Relaxed structures from a DFT study of interstitial Cl at the 30° Shockley partial in Ge (Fd-3m)

They can include metastable forms and reference structures, such as a clean host or a free molecule. Learned potentials proposed many of the starting structures, and made any amorphous part.

The defect in the perfect supercell (ClGe576), relaxed in r2SCAN:
577
Lattice="20.8635 -19.6703 0 20.8635 19.6703 0 0 0 16.0607" pbc="T T T"
Ge 20.867 -17.204 0
Ge 23.184 -16.388 0.001
Ge 16.226 -13.932 0
Ge 23.183 -13.93 0
Ge 18.544 -13.114 0
Ge 25.5 -13.112 0.001
Ge 11.591 -10.653 0
Ge 18.544 -10.655 0
Ge 25.499 -10.653 0
Ge 13.908 -9.836 0
Ge 20.861 -9.838 0
Ge 27.815 -9.835 -0.001
Ge 13.91 -7.377 -0.001
Ge 20.861 -7.379 -0.001
Ge 27.803 -7.375 0.007
Ge 9.277 -6.557 0.001
Ge 16.226 -6.56 0
Ge 23.177 -6.559 0
Ge 30.114 -6.556 0.011
Ge 9.275 -4.099 0.001
Ge 16.228 -4.101 0
Ge 23.181 -4.1 0
Ge 30.132 -4.094 0.003
Ge 37.102 -4.065 0.019
Ge 4.641 -3.278 0.002
Ge 11.592 -3.282 0.002
Ge 18.546 -3.285 0
Ge 25.498 -3.279 0
Ge 32.446 -3.259 0.01
Ge 4.639 -0.819 0.001
Ge 11.592 -0.824 0.001
Ge 18.548 -0.827 0.001
Ge 25.499 -0.819 -0.001
Ge 32.448 -0.804 0.007
Ge 39.418 -0.807 -0.001
Ge 0.007 0.01 0.001
Ge 6.955 -0.003 0.002
Ge 13.91 -0.007 0.002
Ge 20.864 -0.004 0.001
Ge 27.816 0.001 -0.001
Ge 34.77 0.003 -0.001
Ge 13.91 2.45 0.002
Ge 6.952 2.454 0.001
Ge 20.864 2.455 0.001
Ge 27.816 2.461 -0.001
Ge 34.771 2.462 -0.001
Ge 16.237 3.248 0.014
Ge 9.267 3.268 0.002
Ge 23.18 3.278 0.001
Ge 30.133 3.284 -0.001
Ge 37.089 3.279 0
Ge 9.267 5.726 0
Ge 16.235 5.697 0.011
Ge 23.181 5.738 0
Ge 30.134 5.742 -0.001
Ge 11.581 6.538 -0.001
Ge 18.55 6.536 0.012
Ge 25.498 6.558 0.001
Ge 32.452 6.559 0
Ge 11.566 8.995 0.021
Ge 18.58 8.992 0.01
Ge 25.504 9.018 0.001
Ge 20.884 9.837 0.011
Ge 27.82 9.837 0.001
Ge 20.904 12.3 0.012
Ge 27.824 12.296 0
Ge 23.212 13.114 0.014
Ge 16.258 13.157 0.049
Ge 23.189 15.575 0.002
Ge 18.559 16.409 -0.002
Ge 13.877 9.791 0.051
Ge 13.854 12.335 0.09
Ge 19.703 -16.391 2.008
Ge 19.703 -13.932 2.008
Ge 26.659 -13.933 2.009
Ge 15.066 -13.113 2.007
Ge 22.021 -13.115 2.008
Ge 15.068 -10.655 2.007
Ge 22.02 -10.656 2.007
Ge 28.962 -10.652 2.015
Ge 10.433 -9.834 2.008
Ge 17.384 -9.837 2.007
Ge 24.336 -9.837 2.007
Ge 31.274 -9.833 2.017
Ge 10.436 -7.376 2.007
Ge 17.385 -7.379 2.006
Ge 24.33 -7.378 2.01
Ge 31.262 -7.369 2.03
Ge 12.752 -6.559 2.008
Ge 19.701 -6.561 2.006
Ge 26.643 -6.557 2.012
Ge 5.802 -4.096 2.009
Ge 12.752 -4.1 2.008
Ge 19.705 -4.103 2.007
Ge 26.654 -4.097 2.008
Ge 33.595 -4.067 2.03
Ge 8.118 -3.278 2.01
Ge 15.069 -3.284 2.009
Ge 22.021 -3.281 2.007
Ge 28.971 -3.275 2.009
Ge 35.921 -3.26 2.017
Ge 1.162 -0.818 2.008
Ge 8.117 -0.819 2.009
Ge 15.07 -0.825 2.009
Ge 22.023 -0.822 2.007
Ge 28.973 -0.815 2.008
Ge 35.924 -0.805 2.014
Ge 3.478 0.001 2.009
Ge 10.434 -0.002 2.01
Ge 17.392 -0.018 2.014
Ge 24.339 0 2.007
Ge 31.288 0.014 2.011
Ge 38.248 0.002 2.008
Ge 17.394 2.436 2.018
Ge 3.478 2.46 2.009
Ge 10.433 2.457 2.009
Ge 24.34 2.459 2.007
Ge 31.29 2.47 2.009
Ge 38.249 2.461 2.008
Ge 5.795 3.278 2.009
Ge 12.752 3.274 2.01
Ge 19.709 3.265 2.014
Ge 26.657 3.28 2.007
Ge 33.611 3.282 2.007
Ge 12.752 5.733 2.007
Ge 19.709 5.723 2.015
Ge 26.658 5.739 2.007
Ge 33.612 5.74 2.007
Ge 15.078 6.535 2.016
Ge 8.112 6.557 2.008
Ge 22.024 6.556 2.01
Ge 28.975 6.561 2.006
Ge 15.063 8.992 2.032
Ge 22.038 9.018 2.015
Ge 28.979 9.02 2.007
Ge 17.383 9.836 1.998
Ge 24.354 9.835 2.015
Ge 17.408 12.307 2.032
Ge 24.365 12.295 2.018
Ge 19.727 13.112 2.016
Ge 26.676 13.116 2.014
Ge 19.709 15.574 2.007
Ge 22.026 16.393 2.009
Ge 33.558 -6.517 2.08
Ge 20.862 -17.212 4.015
Ge 23.179 -16.393 4.016
Ge 16.226 -13.932 4.015
Ge 23.18 -13.934 4.016
Ge 18.543 -13.114 4.016
Ge 25.496 -13.115 4.016
Ge 11.593 -10.652 4.014
Ge 18.542 -10.656 4.014
Ge 25.489 -10.655 4.018
Ge 13.91 -9.836 4.015
Ge 20.858 -9.839 4.014
Ge 27.802 -9.835 4.021
Ge 13.912 -7.377 4.014
Ge 20.856 -7.38 4.014
Ge 27.793 -7.375 4.024
Ge 9.283 -6.556 4.018
Ge 16.227 -6.56 4.015
Ge 23.169 -6.559 4.014
Ge 30.105 -6.554 4.028
Ge 9.278 -4.097 4.016
Ge 16.229 -4.102 4.015
Ge 23.178 -4.1 4.014
Ge 30.127 -4.092 4.018
Ge 37.086 -4.095 4.015
Ge 4.64 -3.277 4.017
Ge 11.594 -3.28 4.017
Ge 18.548 -3.29 4.017
Ge 25.494 -3.277 4.015
Ge 32.439 -3.25 4.028
Ge 4.639 -0.818 4.016
Ge 11.594 -0.821 4.016
Ge 18.551 -0.833 4.018
Ge 25.497 -0.818 4.014
Ge 32.443 -0.796 4.024
Ge 39.407 -0.82 4.014
Ge -0.002 -0.001 4.016
Ge 6.957 0.001 4.017
Ge 13.912 -0.003 4.017
Ge 20.866 -0.008 4.018
Ge 27.813 0.004 4.014
Ge 34.765 0.013 4.02
Ge 6.957 2.46 4.016
Ge 13.912 2.455 4.016
Ge 20.868 2.451 4.019
Ge 27.816 2.463 4.014
Ge 34.768 2.469 4.017
Ge 9.274 3.279 4.016
Ge 16.234 3.265 4.022
Ge 23.183 3.277 4.016
Ge 30.13 3.29 4.014
Ge 37.088 3.28 4.016
Ge 9.274 5.739 4.015
Ge 16.234 5.722 4.021
Ge 23.184 5.737 4.016
Ge 30.133 5.747 4.014
Ge 11.593 6.558 4.015
Ge 18.547 6.556 4.017
Ge 25.501 6.557 4.016
Ge 32.452 6.561 4.014
Ge 11.588 9.02 4.016
Ge 18.543 9.019 4.007
Ge 25.51 9.016 4.019
Ge 13.909 9.837 4.024
Ge 20.865 9.833 4.017
Ge 27.825 9.837 4.018
Ge 13.899 12.301 4.03
Ge 20.88 12.294 4.021
Ge 27.833 12.296 4.018
Ge 16.224 13.113 4.024
Ge 23.196 13.113 4.021
Ge 23.187 15.573 4.016
Ge 18.544 16.39 4.015
Ge 19.701 -16.393 6.023
Ge 19.702 -13.934 6.022
Ge 26.659 -13.932 6.023
Ge 15.066 -13.112 6.023
Ge 22.018 -13.116 6.023
Ge 15.068 -10.654 6.023
Ge 22.013 -10.657 6.023
Ge 28.971 -10.652 6.023
Ge 10.437 -9.834 6.023
Ge 17.384 -9.837 6.023
Ge 24.326 -9.837 6.023
Ge 31.29 -9.834 6.023
Ge 10.442 -7.375 6.023
Ge 17.384 -7.379 6.023
Ge 24.32 -7.378 6.023
Ge 31.286 -7.373 6.022
Ge 12.756 -6.558 6.023
Ge 19.7 -6.564 6.023
Ge 26.63 -6.555 6.023
Ge 33.607 -6.553 6.023
Ge 5.801 -4.096 6.023
Ge 12.754 -4.099 6.023
Ge 19.706 -4.107 6.023
Ge 26.65 -4.095 6.022
Ge 33.606 -4.089 6.022
Ge 8.118 -3.277 6.024
Ge 15.071 -3.282 6.024
Ge 22.021 -3.284 6.023
Ge 28.966 -3.272 6.023
Ge 35.928 -3.275 6.022
Ge 1.159 -0.82 6.023
Ge 8.118 -0.818 6.023
Ge 15.072 -0.824 6.023
Ge 22.025 -0.826 6.023
Ge 28.97 -0.812 6.022
Ge 35.926 -0.815 6.022
Ge 3.477 -0.001 6.024
Ge 10.435 0 6.024
Ge 17.392 -0.013 6.024
Ge 24.339 -0.001 6.023
Ge 31.281 0.026 6.023
Ge 38.246 -0.001 6.023
Ge 17.394 2.444 6.024
Ge 3.478 2.459 6.023
Ge 10.435 2.46 6.023
Ge 24.342 2.459 6.023
Ge 31.287 2.479 6.022
Ge 38.247 2.459 6.022
Ge 5.795 3.278 6.024
Ge 12.753 3.278 6.024
Ge 19.707 3.275 6.024
Ge 26.658 3.28 6.023
Ge 33.607 3.29 6.023
Ge 12.753 5.739 6.023
Ge 19.707 5.736 6.023
Ge 26.66 5.739 6.023
Ge 33.611 5.746 6.022
Ge 8.113 6.558 6.024
Ge 15.072 6.556 6.024
Ge 22.025 6.556 6.024
Ge 28.976 6.562 6.023
Ge 15.067 9.02 6.023
Ge 22.025 9.016 6.023
Ge 28.984 9.02 6.023
Ge 17.389 9.832 6.024
Ge 24.345 9.835 6.023
Ge 17.384 12.295 6.022
Ge 24.358 12.294 6.023
Ge 19.707 13.111 6.024
Ge 26.672 13.115 6.023
Ge 19.704 15.571 6.022
Ge 22.023 16.39 6.023
Ge 20.862 -17.212 8.03
Ge 23.179 -16.393 8.03
Ge 16.225 -13.931 8.03
Ge 23.18 -13.934 8.03
Ge 18.543 -13.114 8.03
Ge 25.496 -13.115 8.03
Ge 11.593 -10.652 8.032
Ge 18.542 -10.656 8.031
Ge 25.489 -10.655 8.027
Ge 13.91 -9.836 8.031
Ge 20.858 -9.839 8.032
Ge 27.802 -9.835 8.026
Ge 13.912 -7.377 8.031
Ge 20.855 -7.38 8.032
Ge 27.793 -7.375 8.021
Ge 9.283 -6.556 8.029
Ge 16.227 -6.56 8.032
Ge 23.168 -6.559 8.032
Ge 30.104 -6.554 8.017
Ge 9.278 -4.097 8.03
Ge 16.229 -4.102 8.03
Ge 23.178 -4.1 8.031
Ge 30.128 -4.092 8.026
Ge 37.086 -4.095 8.029
Ge 4.64 -3.277 8.03
Ge 11.594 -3.28 8.03
Ge 18.548 -3.29 8.03
Ge 25.493 -3.277 8.031
Ge 32.44 -3.25 8.017
Ge 4.639 -0.818 8.03
Ge 11.595 -0.821 8.03
Ge 18.551 -0.833 8.028
Ge 25.497 -0.818 8.031
Ge 32.443 -0.796 8.02
Ge 39.407 -0.82 8.03
Ge -0.002 -0.001 8.031
Ge 6.957 0.001 8.031
Ge 13.912 -0.004 8.03
Ge 20.866 -0.008 8.029
Ge 27.813 0.004 8.031
Ge 34.765 0.013 8.025
Ge 6.957 2.46 8.03
Ge 13.912 2.456 8.03
Ge 20.868 2.451 8.027
Ge 27.816 2.463 8.031
Ge 34.768 2.469 8.027
Ge 9.274 3.279 8.031
Ge 16.234 3.265 8.027
Ge 23.183 3.277 8.03
Ge 30.13 3.291 8.032
Ge 37.088 3.28 8.03
Ge 9.274 5.739 8.031
Ge 16.234 5.722 8.025
Ge 23.184 5.737 8.03
Ge 30.133 5.747 8.031
Ge 11.593 6.559 8.033
Ge 18.548 6.556 8.031
Ge 25.501 6.557 8.03
Ge 32.452 6.561 8.032
Ge 11.588 9.02 8.03
Ge 18.543 9.019 8.038
Ge 25.51 9.016 8.027
Ge 13.908 9.838 8.023
Ge 20.865 9.833 8.031
Ge 27.825 9.837 8.029
Ge 13.898 12.303 8.016
Ge 20.881 12.295 8.025
Ge 27.833 12.296 8.027
Ge 16.224 13.113 8.022
Ge 23.196 13.113 8.026
Ge 23.187 15.573 8.029
Ge 18.544 16.39 8.032
Ge 19.703 -16.391 10.038
Ge 19.703 -13.932 10.037
Ge 26.659 -13.932 10.037
Ge 15.066 -13.113 10.039
Ge 22.021 -13.115 10.038
Ge 15.068 -10.655 10.039
Ge 22.02 -10.656 10.038
Ge 28.962 -10.652 10.031
Ge 10.433 -9.834 10.039
Ge 17.384 -9.837 10.039
Ge 24.336 -9.837 10.039
Ge 31.273 -9.832 10.029
Ge 10.436 -7.375 10.039
Ge 17.385 -7.378 10.039
Ge 24.33 -7.377 10.036
Ge 31.263 -7.368 10.014
Ge 12.752 -6.559 10.039
Ge 19.701 -6.562 10.04
Ge 26.643 -6.557 10.034
Ge 33.559 -6.518 9.969
Ge 5.802 -4.096 10.037
Ge 12.752 -4.1 10.038
Ge 19.705 -4.103 10.039
Ge 26.654 -4.097 10.036
Ge 33.595 -4.068 10.014
Ge 8.118 -3.278 10.037
Ge 15.069 -3.284 10.038
Ge 22.021 -3.281 10.039
Ge 28.971 -3.275 10.037
Ge 35.92 -3.26 10.029
Ge 1.162 -0.818 10.037
Ge 8.117 -0.819 10.037
Ge 15.07 -0.826 10.037
Ge 22.023 -0.822 10.038
Ge 28.973 -0.815 10.036
Ge 35.924 -0.805 10.03
Ge 3.479 0.001 10.038
Ge 10.434 -0.002 10.038
Ge 17.392 -0.018 10.033
Ge 24.339 0 10.039
Ge 31.287 0.015 10.033
Ge 38.248 0.002 10.038
Ge 17.394 2.436 10.029
Ge 3.478 2.46 10.037
Ge 10.434 2.457 10.038
Ge 24.34 2.459 10.039
Ge 31.29 2.471 10.035
Ge 38.248 2.461 10.037
Ge 5.795 3.278 10.038
Ge 12.752 3.274 10.038
Ge 19.709 3.265 10.033
Ge 26.657 3.281 10.039
Ge 33.61 3.282 10.039
Ge 12.752 5.733 10.039
Ge 19.71 5.723 10.032
Ge 26.658 5.74 10.039
Ge 33.612 5.74 10.038
Ge 15.078 6.535 10.032
Ge 8.112 6.557 10.039
Ge 22.024 6.556 10.037
Ge 28.975 6.562 10.04
Ge 15.063 8.992 10.013
Ge 22.038 9.018 10.032
Ge 28.979 9.02 10.039
Ge 17.383 9.837 10.049
Ge 24.354 9.835 10.033
Ge 17.409 12.308 10.012
Ge 24.365 12.295 10.028
Ge 19.727 13.113 10.031
Ge 26.676 13.115 10.033
Ge 19.709 15.574 10.038
Ge 22.026 16.393 10.037
Ge 20.867 -17.204 12.045
Ge 23.184 -16.388 12.046
Ge 16.226 -13.932 12.045
Ge 23.183 -13.93 12.045
Ge 18.544 -13.114 12.046
Ge 25.5 -13.112 12.046
Ge 11.591 -10.653 12.046
Ge 18.544 -10.656 12.046
Ge 25.499 -10.653 12.046
Ge 13.908 -9.836 12.046
Ge 20.861 -9.838 12.046
Ge 27.815 -9.835 12.048
Ge 13.91 -7.377 12.046
Ge 20.861 -7.379 12.046
Ge 27.802 -7.375 12.037
Ge 9.277 -6.557 12.046
Ge 16.226 -6.56 12.047
Ge 23.177 -6.559 12.046
Ge 30.114 -6.556 12.034
Ge 9.275 -4.099 12.046
Ge 16.228 -4.101 12.046
Ge 23.181 -4.1 12.046
Ge 30.133 -4.095 12.041
Ge 37.103 -4.064 12.023
Ge 4.641 -3.278 12.044
Ge 11.592 -3.282 12.046
Ge 18.546 -3.285 12.047
Ge 25.497 -3.279 12.046
Ge 32.446 -3.257 12.034
Ge 4.639 -0.819 12.045
Ge 11.592 -0.824 12.045
Ge 18.548 -0.827 12.046
Ge 25.499 -0.819 12.046
Ge 32.447 -0.803 12.037
Ge 39.418 -0.806 12.046
Ge 0.007 0.01 12.046
Ge 6.955 -0.004 12.045
Ge 13.91 -0.007 12.045
Ge 20.864 -0.004 12.046
Ge 27.816 0.002 12.046
Ge 34.77 0.003 12.047
Ge 13.911 2.45 12.045
Ge 6.952 2.454 12.045
Ge 20.864 2.455 12.046
Ge 27.816 2.461 12.046
Ge 34.771 2.462 12.045
Ge 16.237 3.249 12.034
Ge 9.267 3.268 12.046
Ge 23.18 3.278 12.046
Ge 30.133 3.283 12.046
Ge 37.089 3.279 12.046
Ge 9.267 5.725 12.046
Ge 16.235 5.698 12.036
Ge 23.181 5.738 12.046
Ge 30.134 5.742 12.046
Ge 11.581 6.537 12.049
Ge 18.55 6.536 12.036
Ge 25.499 6.558 12.046
Ge 32.453 6.559 12.046
Ge 11.565 8.994 12.023
Ge 18.579 8.993 12.036
Ge 25.504 9.018 12.045
Ge 13.876 9.789 11.996
Ge 20.884 9.837 12.036
Ge 27.82 9.837 12.046
Ge 13.856 12.334 11.959
Ge 20.904 12.3 12.034
Ge 27.824 12.296 12.045
Ge 23.212 13.114 12.033
Ge 16.259 13.158 11.996
Ge 23.189 15.575 12.044
Ge 18.559 16.409 12.048
Ge 19.704 -16.391 14.053
Ge 19.704 -13.932 14.053
Ge 26.662 -13.929 14.053
Ge 15.066 -13.114 14.053
Ge 22.022 -13.114 14.054
Ge 15.068 -10.655 14.053
Ge 22.021 -10.655 14.053
Ge 28.987 -10.648 14.053
Ge 10.432 -9.834 14.054
Ge 17.385 -9.837 14.054
Ge 24.338 -9.836 14.054
Ge 10.435 -7.376 14.053
Ge 17.386 -7.378 14.053
Ge 24.337 -7.377 14.053
Ge 31.258 -7.359 14.052
Ge 12.751 -6.558 14.054
Ge 19.702 -6.561 14.054
Ge 26.653 -6.558 14.054
Ge 33.551 -6.511 14.054
Ge 5.797 -4.099 14.053
Ge 12.751 -4.1 14.054
Ge 19.705 -4.103 14.053
Ge 26.658 -4.098 14.053
Ge 33.586 -4.064 14.051
Ge 8.113 -3.284 14.054
Ge 15.069 -3.282 14.054
Ge 22.022 -3.282 14.054
Ge 28.976 -3.278 14.053
Ge 35.929 -3.286 14.053
Ge 1.174 -0.8 14.053
Ge 8.11 -0.827 14.054
Ge 15.07 -0.824 14.054
Ge 22.023 -0.822 14.053
Ge 28.976 -0.818 14.052
Ge 35.93 -0.826 14.052
Ge 3.488 0.011 14.054
Ge 10.426 -0.015 14.054
Ge 17.389 -0.009 14.054
Ge 24.339 -0.001 14.053
Ge 31.292 0.006 14.053
Ge 38.248 0.001 14.053
Ge 10.421 2.439 14.054
Ge 17.389 2.448 14.054
Ge 3.484 2.468 14.053
Ge 24.34 2.459 14.053
Ge 31.292 2.464 14.053
Ge 38.249 2.46 14.053
Ge 12.735 3.249 14.054
Ge 5.799 3.283 14.054
Ge 19.705 3.273 14.054
Ge 26.657 3.28 14.054
Ge 33.611 3.281 14.053
Ge 12.739 5.698 14.054
Ge 19.705 5.732 14.054
Ge 26.658 5.739 14.053
Ge 33.612 5.739 14.053
Ge 15.069 6.453 14.055
Ge 8.115 6.56 14.054
Ge 22.021 6.557 14.054
Ge 28.975 6.56 14.054
Ge 15.067 8.902 14.054
Ge 22.028 9.018 14.053
Ge 28.979 9.019 14.053
Ge 10.441 9.84 14.054
Ge 17.448 9.79 14.054
Ge 24.345 9.835 14.054
Cl 15.073 11.474 14.051
Ge 17.5 12.336 14.052
Ge 24.35 12.295 14.053
Ge 19.807 13.149 14.054
Ge 26.664 13.113 14.054
Ge 19.736 15.6 14.053
Ge 22.043 16.416 14.054
